Relaxed surfaces of AgGa7Ti4Al4 (Immm)

Miller indices refer to the conventional cell with roughly a = 7.9 Å, b = 7.9 Å, c = 7.8 Å. A slab's termination, or an adsorbate's site, needn't be the most stable one. Unless it was free, the lattice is the bulk crystal's, which may come from another functional.

A (111) slab with OH added as an adsorbate (Ag4Al16Ga28HOTi16), relaxed in RPBE with the first 32 atoms held:
66
Lattice="11.3185 0 0 5.6471 9.8826 0 0 0 21.8481" pbc="T T F"
Ga 8.507 1.609 5.895
Ga 5.665 6.543 5.921
Ga 12.664 8.991 5.884
Ga 2.828 1.596 5.955
Al 5.676 1.628 6.023
Al 11.285 1.571 6.046
Ga 4.273 4.068 5.964
Ga 9.961 4.072 5.956
Ag 11.316 6.534 5.963
Al 14.089 6.498 5.965
Al 8.514 6.577 6.024
Ga 7.032 8.994 5.954
Ti 15.493 8.968 6.194
Ti 12.801 3.961 6.381
Ti 7.08 4.082 6.366
Ti 9.835 9.127 6.38
Al 8.5 0.029 8.382
Al 11.305 4.968 8.419
Ga 4.278 7.404 8.398
Ga 9.909 7.417 8.449
Ag 16.945 9.872 8.443
Al 2.714 0.001 8.49
Ti 4.187 2.414 8.513
Ga 7.063 2.439 8.499
Ga 12.693 2.409 8.524
Ga 2.849 4.947 8.465
Al 5.613 4.922 8.503
Ga 8.492 4.937 8.473
Ga 11.337 9.876 8.457
Ti 7.122 7.309 8.648
Ti 9.859 2.57 8.666
Ti 12.747 7.421 8.668
Ti 7.128 0.752 10.694
Ti 9.871 5.771 10.682
Ti 1.472 0.904 10.837
Ga 4.282 0.928 10.816
Ga 9.93 0.888 10.826
Al 2.913 3.324 10.848
Ti 4.147 5.887 10.777
Ga 14.142 8.295 10.843
Ag 5.694 3.324 10.854
Ga 11.3 3.333 10.901
Ga 7.025 5.802 10.947
Ga 12.702 5.816 10.929
Al 5.694 8.277 10.852
Ga 8.455 8.265 10.88
Al 11.304 8.268 10.885
Al 8.487 3.288 10.954
Ti 12.814 4.124 13.048
Ti 15.555 9.164 12.978
Ti 9.81 9.28 12.967
Ti 7.17 4.233 13.143
Ga 4.434 4.156 13.199
Ag 11.11 6.765 13.216
Al 5.737 1.734 13.288
Al 11.326 1.723 13.33
Al 14.229 6.749 13.325
Ga 8.493 1.724 13.447
Ga 2.854 1.759 13.402
Al 8.456 6.736 13.4
Ga 12.675 9.128 13.362
Ga 7.037 9.182 13.386
Ga 9.956 4.221 13.47
Ga 5.67 6.683 13.479
O 13.458 5.54 14.543
H 12.813 5.908 15.173
